Relaxed structures: amorphous Ti69Bi26La5 oxide

A learned potential made each cell by melting and quenching, and DFT then relaxed it at 0 K.

A cell of the glass, with its volume free (Bi9LaO63Ti24), relaxed in r2SCAN+rVV10:
97
Lattice="10.8664 0 0 0 10.8664 0 0 0 10.8664" pbc="T T T"
Ti 8.508 4.535 0
O 7.733 8.453 0.045
O 7.451 3.172 0.437
Ti 9.712 8.462 0.532
Bi 0.545 2.616 0.572
O 5.182 6.894 0.613
O 3.474 4.361 0.847
O 10.1 4.453 0.898
O 7.723 5.94 0.878
O 9.312 10.237 0.863
Bi 5.598 4.702 1.301
O 3.194 8.613 1.265
O 7.167 0.565 1.437
O 3.368 0.62 1.482
O 0.547 8.688 1.536
O 1.158 6.091 1.577
O 5.535 9.663 1.643
Ti 7.398 9.413 1.714
Ti 1.987 9.977 1.698
Ti 5.214 0.697 1.947
O 0.52 0.542 2.037
O 9.408 2.239 2.122
O 9.212 7.745 2.078
Ti 4.771 7.908 2.114
Ti 9.545 0.474 2.404
O 5.422 2.459 2.542
O 6.765 7.788 2.589
Ti 8.043 6.377 2.811
O 7.783 4.432 2.934
Bi 2.515 4.893 3.025
Ti 0.266 7.346 2.997
O 0.669 3.487 3.149
Ti 9.784 3.921 3.079
O 4.377 6.278 3.111
O 9.92 5.822 3.336
O 8.367 9.959 3.281
O 2.256 10.211 3.508
O 4.844 0.409 3.85
O 1.737 6.884 3.905
O 4.399 8.594 3.881
Bi 1.429 1.273 4.15
Ti 5.038 2.226 4.342
O 3.266 2.804 4.33
O 9.962 0.683 4.36
O 10.559 8.475 4.363
O 7.458 6.143 4.577
O 9.221 3.421 4.799
O 5.442 4.119 4.808
Ti 7.291 4.219 4.811
Ti 3.911 7.044 4.926
O 6.976 2.211 5.089
Ti 9.021 9.521 5.124
Ti 3.841 9.963 5.05
Ti 8.724 1.629 5.453
O 3.112 5.418 5.463
O 2.842 8.377 5.842
O 2.555 0.347 5.894
O 7.949 10.804 5.873
O 5.357 7.029 6.013
O 8.218 8.157 5.987
Ti 3.953 3.964 6.243
Bi 0.812 7.97 6.35
O 5.042 9.938 6.265
O 4.557 2.025 6.409
Ti 7.089 6.768 6.443
O 10.437 9.784 6.489
O 7.474 4.801 6.608
O 9.126 1.834 7.174
Ti 2.875 1.421 7.345
O 2.548 3.308 7.299
La 6.278 0.548 7.483
O 4.978 4.603 7.562
O 0.994 1.316 7.809
Bi 10.474 3.241 8.119
O 1.359 9.028 8.235
O 7.151 6.679 8.303
Ti 6.712 4.369 8.385
Bi 10.698 10.568 8.507
O 3.81 0.405 8.599
O 6.536 2.635 8.798
O 8.676 4.426 9.049
O 5.366 8.402 9.306
O 7.583 0.262 9.422
Bi 3.238 4.509 9.558
Bi 3.084 8.624 9.652
O 2.252 6.605 9.838
O 10.125 2.057 9.857
O 0.997 4.364 9.864
O 2.592 2.37 10.002
O 6.011 5.119 9.959
Ti 6.456 7.258 10.004
O 10.299 7.182 10.193
Ti 3.376 0.879 10.404
Ti 7.043 1.46 10.548
O 1.929 10.488 10.572
Ti 0.72 6.007 10.728
O 5.212 1.244 10.828

A cell of the glass, with its volume free (Bi9La3O66Ti24), relaxed in r2SCAN+rVV10:
102
Lattice="11.0636 0 0 0 11.0636 0 0 0 11.0636" pbc="T T T"
Ti 0.378 4.447 0.217
Ti 2.925 5.672 0.636
O 10.591 2.908 0.746
Bi 10.245 7.475 0.725
O 5.781 0.253 0.839
O 6.612 5.25 0.835
Ti 8.329 4.685 0.87
O 2.519 9.238 0.864
O 2.088 3.925 1.017
O 1.098 6.205 0.979
O 6.519 8.134 0.988
O 8.742 9.774 1.015
Bi 6.162 2.41 1.23
Ti 4.018 10.565 1.152
O 3.005 0.867 1.634
La 0.746 10.958 1.779
O 3.448 6.757 1.95
O 4.43 3.089 2.108
O 8.492 6.299 2.074
O 8.492 3.484 2.246
Ti 6.71 6.67 2.163
O 0.205 8.657 2.338
Ti 2.661 2.828 2.362
Ti 1.995 7.931 2.49
O 9.743 0.842 2.687
Ti 10.251 2.746 2.747
O 4.737 9.804 2.68
O 1.004 2.012 2.874
La 7.084 10.239 2.873
O 10.999 4.449 3.119
O 6.717 1.534 3.2
O 5.561 5.621 3.247
O 2.35 9.416 3.475
O 2.595 4.085 3.752
O 1.26 6.844 3.804
O 6.941 7.869 3.766
Ti 3.909 9.988 4.364
Ti 0.841 5.134 4.495
Ti 4.41 5.128 4.524
Ti 9.845 0.452 4.567
O 9.778 2.43 4.641
O 8.758 10.07 4.578
O 3.928 0.779 4.67
Bi 7.097 2.967 4.702
La 10.42 8.239 4.707
O 0.359 10.66 4.765
O 4.975 3.542 5.054
O 3.985 8.099 5.093
O 5.696 9.929 5.13
Ti 5.943 8.001 5.32
O 10.397 6.016 5.379
O 2.741 5.671 5.501
O 5.502 6.094 5.856
O 6.664 1.313 5.984
Bi 2.668 2.839 5.98
O 0.559 3.831 6.022
O 1.286 8.578 6.054
Ti 4.93 0.634 6.322
Ti 2.676 7.319 6.287
O 9.615 0.781 6.45
O 3.201 10.344 6.398
Ti 1.448 10.438 6.424
Ti 10.374 2.496 6.653
O 1.175 1.32 6.873
O 6.812 8.088 6.876
O 8.924 3.449 7.066
O 4.204 1.922 7.307
O 9.93 8.071 7.29
Bi 7.807 10.848 7.351
Bi 10.161 5.816 7.51
O 1.292 6.454 7.613
O 3.087 4.197 7.726
O 3.634 7.148 7.819
O 5.475 10.804 7.891
Bi 5.969 6.347 7.981
O 7.938 5.452 8.157
O 0.96 10.214 8.232
O 5.819 3.925 8.291
Ti 7.579 3.582 8.533
O 7.691 1.583 8.625
O 10.624 2.212 8.711
Ti 2.438 5.599 8.723
Ti 10.259 8.991 8.813
Ti 1.071 1.087 8.949
O 9.467 10.579 8.918
Ti 4.089 3.137 9.065
O 2.534 1.989 9.341
O 1.037 4.72 9.631
Ti 5.52 0.229 9.672
Bi 2.489 8.852 9.721
O 8.867 8.038 9.847
O 7.024 10.239 9.798
O 5.214 2.001 10.049
O 0.376 8.356 10.114
O 3.793 4.522 10.195
O 2.906 6.791 10.241
Bi 9.302 1.377 10.25
O 8.117 3.534 10.31
O 4.078 10.392 10.275
O 0.456 0.451 10.562
Ti 7.696 8.988 10.894
O 9.842 5.399 11.035

A cell of the glass, with its volume free (Bi9LaO63Ti24), relaxed in r2SCAN+rVV10:
97
Lattice="10.7722 0 0 0 10.7722 0 0 0 10.7722" pbc="T T T"
Ti 6.256 4.405 0.342
Bi 1.638 5.214 0.51
O 4.132 0.668 0.582
O 9.233 1.884 0.602
Bi 7.244 0.442 0.667
O 7.827 6.205 0.661
O 6.466 9.111 0.888
O 0.937 9.28 0.887
O 10.001 4.788 0.973
O 10.348 7.307 1.13
O 7.475 3.559 1.301
Bi 0.009 0.476 1.619
O 4.938 4.564 1.671
O 2.43 7.257 2.021
Ti 9.027 6.372 2.144
Ti 9.065 3.359 2.191
Ti 4.057 0.652 2.316
O 2.044 0.816 2.565
O 5.899 0.98 2.59
O 0.068 2.631 2.608
O 5.247 7.197 2.566
Ti 0.823 8.073 2.599
Ti 6.306 8.563 2.628
O 8.147 10.48 2.643
O 2.236 4.245 2.787
O 8.09 7.819 2.879
O 4.442 9.565 3.004
Ti 4.072 4.295 3.199
O 8.822 4.907 3.232
Ti 1.749 2.521 3.343
O 3.779 2.398 3.37
O 10.673 6.712 3.409
Ti 3.576 7.672 3.394
O 10.483 9.479 3.462
O 8.27 2.379 3.553
Ti 7.323 0.942 3.876
O 1.976 8.594 4.057
Ti 8.794 9.288 4.137
O 3.637 5.951 4.199
O 6.641 9.295 4.42
O 5 4.065 4.909
O 3.469 0.248 5.039
Ti 4.942 9.92 5.03
O 8.534 0.059 5.119
O 1.335 2.19 5.144
O 6.367 6.34 5.087
O 5.985 1.022 5.283
Bi 9.982 5.723 5.321
O 4.217 8.176 5.267
Bi 1.372 10.262 5.433
O 8.883 7.886 5.476
Ti 4.779 5.836 5.764
Bi 4.274 2.257 5.987
O 1.091 4.794 6.084
Ti 7.289 7.241 6.421
O 9.55 3.49 6.461
Ti 0.506 3.004 6.636
O 10.289 9.791 6.846
O 5.172 9.801 6.892
O 3.11 6.552 7.035
O 0.227 6.938 6.996
O 8.208 5.895 7.095
Ti 3.916 8.444 7.248
La 7.313 0.098 7.275
O 2.411 9.52 7.26
O 4.915 4.715 7.396
O 5.575 7.133 7.351
Bi 7.527 3.721 7.522
Ti 9.872 8.307 7.59
O 5.602 1.952 7.73
O 7.903 8.623 7.704
Ti 1.539 5.667 7.768
O 0.378 1.664 7.943
O 1.806 3.689 7.987
O 8.291 1.775 8.57
Ti 4.413 6.016 8.636
O 3.179 1.209 8.816
O 3.934 8.138 9.051
O 0.441 8.77 9.052
Ti 1.777 2.323 9.283
O 6.082 0.032 9.445
Ti 4.978 1.443 9.408
O 7.806 4.583 9.447
O 2.83 5.583 9.359
O 0.389 5.761 9.374
O 10.187 3.547 9.472
O 9.161 7.307 9.52
Ti 9.812 1.858 9.557
Bi 2.291 9.815 9.603
Ti 9.423 5.314 10.047
Bi 6.945 7.731 9.963
O 5.556 5.94 10.062
O 0.739 0.925 10.268
O 5.587 2.944 10.251
Ti 10.194 8.596 10.565
O 9.01 9.94 10.621
O 2.135 3.222 10.77

A cell of the glass, with its volume free (Bi10La2O66Ti24), relaxed in r2SCAN+rVV10:
102
Lattice="11.0032 0 0 0 11.0032 0 0 0 11.0032" pbc="T T T"
O 2.144 7.465 0.338
Ti 4.229 0.606 0.378
O 6.171 3.466 0.502
O 0.461 9.553 0.48
Ti 5.895 8.135 0.604
O 4.596 9.654 0.629
Bi 9.058 9.73 0.561
O 3.625 2.401 0.742
O 3.92 4.91 0.66
Ti 7.308 1.927 0.834
O 0.821 1.231 1.079
O 6.007 0.764 1.238
O 8.768 0.702 1.306
O 7.326 7.212 1.269
Ti 1.742 2.711 1.368
Ti 10.605 5.348 1.55
Ti 3.185 6.269 1.516
Ti 0.84 8.18 1.587
O 4.502 7.515 1.799
O 10.208 7.374 1.919
O 3.447 0.227 2.122
O 0.305 3.676 2.142
O 8.921 4.873 2.111
O 1.348 6.118 2.34
Ti 3.901 9.394 2.46
O 7.496 2.507 2.578
La 5.044 3.518 2.679
Ti 7.806 6.176 2.685
O 2.272 8.41 2.825
O 8.296 9.368 2.843
O 0.01 9.619 2.993
La 9.988 1.889 3.056
O 2.659 2.625 3.134
O 3.595 5.576 3.352
O 6.268 5.567 3.364
O 5.395 9.34 3.426
Bi 6.844 0.058 3.471
Ti 9.593 8.506 3.73
Ti 3.21 1.073 3.95
O 4.937 1.486 4.081
O 8.753 6.86 4.103
Ti 2.019 6.542 4.249
O 3.083 10.137 4.226
Ti 1.311 9.553 4.327
O 0.872 0.727 4.389
O 8.723 0.678 4.726
O 0.641 7.774 4.68
Ti 4.929 5.963 4.825
O 9.578 3.161 4.998
O 5.229 4.138 5.091
O 3.466 7.357 5.072
O 9.473 9.206 5.431
O 6.039 7.293 5.472
O 1.761 5.389 5.612
O 6.775 10.295 5.624
Bi 7.464 2.988 5.691
Bi 4.835 9.13 5.814
O 2.941 1.145 5.933
Ti 1.052 0.914 6.174
O 1.297 9.956 6.175
Ti 8.487 10.701 6.212
Bi 10.633 4.364 6.482
Bi 8.171 6.966 6.537
Bi 3.816 3.109 6.664
O 1 2.655 6.843
O 7.998 4.709 6.808
O 4.307 5.665 6.863
O 10.329 0.325 7.17
O 5.705 2.342 7.269
O 8.086 1.311 7.382
Ti 2.444 6.084 7.412
Bi 10.97 8.924 7.548
O 1.839 7.746 7.611
O 8.121 9.228 7.743
O 4.972 8.317 7.9
O 9.778 6.384 8.029
O 1.256 4.956 8.191
O 7.006 6.896 8.395
O 5.975 10.639 8.437
O 9.968 3.369 8.505
Ti 5.186 6.234 8.478
Ti 6.455 1.33 8.621
Ti 9.619 1.393 8.721
Ti 6.659 8.911 8.76
O 3.215 3.117 8.887
O 1.198 9.819 9.015
Ti 1.397 3.303 9.075
O 3.385 6.353 9.052
O 5.545 4.594 9.166
O 0.569 1.579 9.253
Bi 8.775 5.057 9.331
Bi 3.037 8.544 9.531
O 7.937 1.823 9.842
O 5.167 1.684 9.943
O 9.875 10.953 9.851
O 5.349 7.359 10.173
Ti 0.91 0.092 10.376
O 2.77 0.104 10.399
Ti 4.666 3.536 10.397
O 7.083 9.309 10.543
O 1.477 3.683 10.798
O 10.351 5.421 10.831

A cell of the glass, with its volume free (Bi8La2O63Ti24), relaxed in r2SCAN+rVV10:
97
Lattice="10.7529 0 0 0 10.7529 0 0 0 10.7529" pbc="T T T"
O 2.173 0.78 0.017
Bi 5.7 2.736 0.465
Ti 1.478 2.929 0.484
Bi 4.232 10.059 0.695
Ti 8.976 1.854 0.901
O 8.712 10.691 0.906
O 9.018 3.718 1.201
O 8.565 8.186 1.246
O 0.017 1.708 1.313
O 6.441 6.545 1.267
La 3.169 5.755 1.386
O 0.447 9.622 1.354
O 1.234 4.333 1.546
O 6.27 9.512 1.817
O 7.35 1.908 1.878
O 4.146 8.045 1.883
O 4.763 1.154 2.026
O 4.817 4.035 1.969
Ti 1.222 0.336 2.066
Ti 9.562 9.353 2.081
O 2.301 2.061 2.212
La 8.812 5.945 2.307
Ti 5.982 7.661 2.525
O 2.772 10.091 2.579
O 1.985 7.104 3.013
Bi 6.495 0.594 3.308
Ti 3.764 2.228 3.388
O 10.099 7.993 3.421
Ti 3.125 8.564 3.424
O 7.224 4.718 3.49
O 0.329 0.304 3.605
O 4.985 6.41 3.598
Bi 0.652 3.329 3.677
Ti 5.551 4.485 3.705
O 10.671 5.346 3.836
O 8.679 10.139 3.79
O 7.442 7.611 3.864
O 3.189 3.948 4.011
O 5.495 2.563 4.103
O 9.464 2.358 4.362
Ti 0.812 6.808 4.456
O 4.609 9.141 4.487
O 3.165 1.124 4.732
Ti 8.878 8.458 4.833
Ti 9.718 0.732 4.934
O 1.847 8.725 4.972
O 2.09 6.05 5.545
O 5.083 4.867 5.691
O 10.057 7.12 5.714
O 1.472 3.356 5.878
Ti 3.085 4.546 5.884
Bi 6.036 6.976 5.86
O 9.903 9.641 6.042
O 0.548 0.912 6.094
O 7.842 5.675 6.161
O 7.458 8.899 6.167
Ti 1.013 9.724 6.22
Ti 4.251 9.83 6.201
O 8.295 0.94 6.349
Ti 2.381 1.733 6.317
O 3.802 2.817 6.693
O 5.582 0.142 6.804
O 2.663 10.561 6.984
O 4.463 8.341 7.106
Ti 7.326 10.431 7.137
Bi 6.665 4.028 7.219
Ti 9.411 6.087 7.167
O 3.148 4.956 7.812
O 0.907 8.763 7.754
O 0.291 5.823 8.093
O 6.148 5.94 8.121
Bi 10.291 2.303 8.203
O 8.844 4.351 8.195
O 9.061 7.47 8.207
O 2.141 1.875 8.332
Ti 9.899 9.229 8.536
Ti 3.496 3.355 8.609
Bi 2.937 7.251 8.575
O 8.182 10.07 8.796
O 0.058 0.22 8.882
O 5.236 3.153 8.861
Ti 1.927 0.061 9.145
O 3.004 9.37 9.475
Ti 0.013 6.722 9.664
O 8.624 2.237 9.874
O 0.25 3.368 9.893
Ti 6.152 6.441 9.943
O 6.584 8.191 9.928
O 10.386 8.547 10.03
O 4.361 6.491 10.116
Ti 8.774 4.237 10.152
O 7.017 4.663 10.338
O 6.102 0.178 10.368
O 1.663 6.662 10.368
O 3.108 3.494 10.48
O 9.538 5.861 10.667
Ti 7.347 9.717 10.685

A cell of the glass, with its volume free (Bi9LaO63Ti24), relaxed in r2SCAN+rVV10:
97
Lattice="10.8639 0 0 0 10.8639 0 0 0 10.8639" pbc="T T T"
O 0.607 10.419 0.013
Ti 4.803 8.954 0.201
O 5.609 7.262 0.252
O 3.314 4.965 0.376
Bi 7.398 0.39 0.739
O 7.868 2.529 0.753
O 5.418 1.192 0.913
Ti 1.475 5.113 1.057
O 10.635 1.551 1.267
O 10.331 4.655 1.319
Ti 9.503 3.014 1.597
O 2.523 1.421 1.664
Ti 4.009 0.362 1.863
Bi 8.822 7.105 1.857
O 5.19 9.591 1.878
Ti 0.863 0.018 2.048
O 1.611 6.629 2.088
O 2.454 9.738 2.213
O 1.736 3.826 2.343
O 7.704 8.91 2.27
O 6.802 6.541 2.528
O 10.487 9.755 2.506
O 7.888 0.814 2.846
Ti 2.499 8.015 2.925
O 7.425 3.685 3.018
O 4.213 7.554 3.113
Ti 6.029 8.249 3.149
Ti 2.463 2.493 3.307
O 9.777 2.832 3.39
O 4.163 0.955 3.582
O 0.977 1.057 3.701
Ti 7.877 2.216 3.988
Bi 6.116 5.074 4.029
O 9.206 7.509 4.029
Bi 8.794 9.861 3.982
O 3.773 3.626 4.127
O 6.406 9.807 4.258
Bi 0.265 5.227 4.594
O 1.795 8.207 4.574
O 1.486 3.192 4.842
O 6.369 7.4 4.867
Ti 10.736 2.025 5.049
O 6.326 2.067 5.018
Ti 5.031 0.818 5.29
O 9.04 1.241 5.255
O 7.895 5.207 5.289
O 4.282 9.73 5.517
Ti 8.401 7.04 5.652
O 10.051 3.75 5.803
Ti 3.081 3.902 5.818
O 3.635 1.767 6.018
O 1.9 5.382 5.989
Ti 2.73 8.98 5.973
Ti 6.193 9.06 6.041
O 10.209 6.436 6.153
O 8.04 8.794 6.219
O 4.563 5.057 6.293
O 0.564 1.463 6.614
O 6.227 10.839 6.691
O 1.895 10.243 6.897
Ti 8.876 4.652 7.025
O 2.992 7.661 7.205
Ti 2.235 1.285 7.315
O 5.579 7.864 7.375
O 8.13 6.314 7.495
Ti 4.429 6.379 7.493
Bi 8.094 0.752 7.715
O 2.521 3.227 7.654
O 7.905 3.433 7.941
Bi 0.915 6.495 7.91
O 3.894 0.408 8.283
O 10.31 4.846 8.297
O 0.161 8.63 8.738
O 8.375 9.665 8.664
O 3.065 5.579 8.762
O 5.456 5.837 9.007
O 1.606 1.128 9.081
La 7.292 7.598 9.213
Bi 2.122 9.753 9.315
O 6.702 1.363 9.354
Ti 2.879 3.72 9.432
O 9.715 0.689 9.462
Ti 4.845 0.829 9.693
O 4.341 2.68 9.746
Ti 9.884 9.578 9.768
Bi 6.905 3.595 9.895
O 5.903 9.768 9.943
Ti 10.041 4.862 10.145
O 9.805 3.05 10.247
Ti 0.203 1.621 10.263
O 8.335 5.484 10.335
O 1.411 3.388 10.398
O 0.656 5.992 10.379
Ti 4.175 6.29 10.359
O 3.311 7.896 10.364
O 9.027 8.392 10.818
O 3.652 10.558 10.807
